Relaxed surfaces of PaP2 (P4/nmm)

Miller indices refer to the conventional cell with roughly a = 3.9 Å, c = 7.8 Å. A slab's termination, or an adsorbate's site, needn't be the most stable one. Unless it was free, the lattice is the bulk crystal's, which may come from another functional.

A (001) slab with P4 beyond the crystal's formula (P12Pa4), relaxed in r2SCAN:
16
Lattice="5.4611 0 0 0 5.4611 0 0 0 23.3716" pbc="T T F"
P 2.963 1.063 7.744
P 2.963 4.329 7.743
P 5.159 4.328 7.744
P 5.158 1.063 7.751
Pa 1.332 2.697 9.721
Pa 4.06 5.425 10.111
P 4.062 2.695 10.555
P 1.329 5.427 10.555
P 1.347 2.713 12.647
P 4.085 5.451 12.884
Pa 4.061 2.7 13.41
Pa 1.334 5.426 13.41
P 2.591 1.243 15.515
P 5.339 3.957 15.515
P 0.323 1.689 15.824
P 3.041 4.407 15.843
